V9Te7Se (P1)

This crystal was modelled from V9Se8 (P1; itself a constructed crystal) by replacing 87.5% of the Se by Te in an ordered pattern.

The geometry is from PBEsol (our DFT code, 420 eV cutoff). Single-point runs followed with the hybrid HSE06 (our DFT code) and r2SCAN (VASP). Values from the machine-learned potential MACE-MPA-0 follow a separate relaxation.

Computing times, on virtual CPUs of a shared AMD EPYC server
Method | k-points | One run
PBEsol (our DFT code) | 5×5×5 | 2.3 min on 2 CPUs
r2SCAN (VASP) | 5×5×5 | not given
HSE06 (our DFT code) | 5×5×5 | 3 min on 12 CPUs
MACE-MPA-0 | n/a | under 1 s on 1 CPU
One run is the wall time to compute the 17-atom cell from scratch, at fixed geometry with those k-points, plus any analysis of its bands, orbitals and charges, which differs between methods.

HSE06 tends to make a metal's bands too wide and its moments too large, so a GGA is often nearer to measurement. The density of states is a broadened average over interpolated bands, and can be 20% or more from the value at the Fermi level itself.

Triclinic, P1 (No. 1), with a = 6.935 Å, b = 7.076 Å, c = 7.253 Å, α = 104.5°, β = 105.4°, γ = 91.2°
V (0.011, 0.983, 0.976), (0.997, 0.008, 0.524), (0.844, 0.631, 0.853), (0.800, 0.616, 0.372), (0.293, 0.785, 0.023), (0.130, 0.405, 0.418), (0.132, 0.413, 0.858), (0.078, 0.713, 0.673), (0.064, 0.705, 0.240)
Te (0.814, 0.324, 0.541), (0.850, 0.344, 0.049), (0.726, 0.891, 0.155), (0.426, 0.534, 0.738), (0.388, 0.508, 0.231), (0.316, 0.071, 0.835), (0.286, 0.056, 0.351)
Se (0.742, 0.876, 0.652)

Formation energy (eV/atom): PBEsol gives −0.380, MACE-MPA-0 gives −0.351
Volume per atom (Å³): PBEsol gives 19.46, MACE-MPA-0 gives 20.70
Bulk modulus (GPa): MACE-MPA-0 gives 47
Density of states within 0.4 eV of E_F (states/eV per atom): PBEsol gives 0.70, HSE06 gives 0.39, r2SCAN gives 0.62

It has no band gap in PBEsol, and the states at the Fermi level are mainly V d. It has none in HSE06 either.

At 0 K, MACE-MPA-0 finds no imaginary vibration at the zone centre. Its PBEsol energy of mixing from V9Se8 and V9Te8 in the P1 structure is +7 meV/atom.